Relaxed point defects in ScZr3C2 (P-3m1)

Each is one defect in a periodic cell, named by the atoms that it adds and removes. Nearby atoms may have rearranged, and its site needn't be the most stable one. Unless it was free, the lattice is the bulk crystal's, which may come from another functional.

O in place of one C atom (C35OSc18Zr54), relaxed in r2SCAN:
108
Lattice="0 0 -16.3649 9.9841 5.7643 -16.3649 9.9841 -5.7643 16.3649" pbc="T T T"
Zr 9.984 3.743 -25.884
Zr 6.655 3.842 -25.795
C 8.321 2.883 -24.547
C 11.648 2.883 -24.547
Zr 8.233 4.753 -23.211
C 6.659 3.844 -21.816
Zr 5.08 2.933 -20.435
Zr 8.245 2.937 -20.427
Zr 11.723 2.937 -20.427
C 6.657 1.934 -19.095
C 13.311 1.934 -19.095
C 8.324 4.806 -19.055
Zr 6.661 3.846 -17.858
Sc 1.573 0.908 -17.756
Sc 5.092 0.905 -17.751
Sc 8.222 0.903 -17.751
Sc 11.746 0.903 -17.751
Sc 14.877 0.905 -17.751
Sc 9.984 3.948 -17.756
Sc 6.655 1.807 -14.979
Sc 13.313 1.807 -14.979
Sc 8.411 4.856 -14.974
Zr 3.323 1.918 -14.872
Zr 9.984 1.928 -14.872
C 1.66 0.959 -13.675
C 9.984 3.847 -13.675
C 4.98 0.966 -13.634
C 8.33 0.968 -13.634
C 11.638 0.968 -13.634
C 14.988 0.966 -13.634
Zr 0 0 -12.406
Zr 6.656 0 -12.4
Zr 13.312 0 -12.4
Zr 3.318 0.092 -12.303
Zr 9.984 0.102 -12.294
Zr 16.65 0.092 -12.303
Zr 4.904 2.831 -12.294
Zr 8.405 2.844 -12.303
Zr 11.563 2.844 -12.303
C 3.326 1.92 -10.914
C 9.984 1.924 -10.914
Zr 6.658 -2.024 -9.518
Zr 13.31 -2.024 -9.518
Zr 1.751 1.011 -9.519
Zr 4.902 1.01 -9.518
Zr 8.408 1.013 -9.518
Zr 11.56 1.013 -9.518
Zr 15.066 1.01 -9.518
Zr 3.329 -1.922 -9.43
Zr 9.984 -1.92 -9.43
C 3.327 0 -8.182
C 9.984 0 -8.182
C 16.641 0 -8.182
C 4.992 2.882 -8.182
Zr 3.329 1.922 -6.934
Zr 9.984 1.92 -6.934
Zr 1.751 -1.011 -6.846
Zr 4.902 -1.01 -6.847
Zr 8.408 -1.013 -6.847
Zr 11.56 -1.013 -6.847
Zr 15.066 -1.01 -6.847
Zr 6.658 2.024 -6.847
Zr 13.31 2.024 -6.847
C 3.326 -1.92 -5.451
C 9.984 -1.924 -5.451
Zr 4.904 -2.831 -4.07
Zr 8.405 -2.844 -4.062
Zr 11.563 -2.844 -4.062
Zr 3.318 -0.092 -4.062
Zr 9.984 -0.102 -4.07
Zr 16.65 -0.092 -4.062
Zr 0 0 -3.959
Zr 6.656 0 -3.964
Zr 13.312 0 -3.964
C 9.984 -3.847 -2.69
C 1.66 -0.959 -2.69
C 4.98 -0.966 -2.731
C 8.33 -0.968 -2.731
C 11.638 -0.968 -2.731
C 14.988 -0.966 -2.731
Zr 3.323 -1.918 -1.493
Zr 9.984 -1.928 -1.493
Sc 8.411 -4.856 -1.391
Sc 6.655 -1.807 -1.386
Sc 13.313 -1.807 -1.386
O 0 0 0
C 6.656 0 0
C 13.312 0 0
Sc 9.984 -3.948 1.391
Sc 1.573 -0.908 1.391
Sc 5.092 -0.905 1.386
Sc 8.222 -0.903 1.386
Sc 11.746 -0.903 1.386
Sc 14.877 -0.905 1.386
Zr 6.661 -3.846 1.493
C 8.324 -4.806 2.69
C 6.657 -1.934 2.731
C 13.311 -1.934 2.731
Zr 5.08 -2.933 4.07
Zr 8.245 -2.937 4.062
Zr 11.723 -2.937 4.062
C 6.659 -3.844 5.451
Zr 8.233 -4.753 6.846
C 4.992 -2.882 8.182
C 8.321 -2.883 8.182
C 11.648 -2.883 8.182
Zr 6.655 -3.842 9.43
Zr 9.984 -3.743 9.519
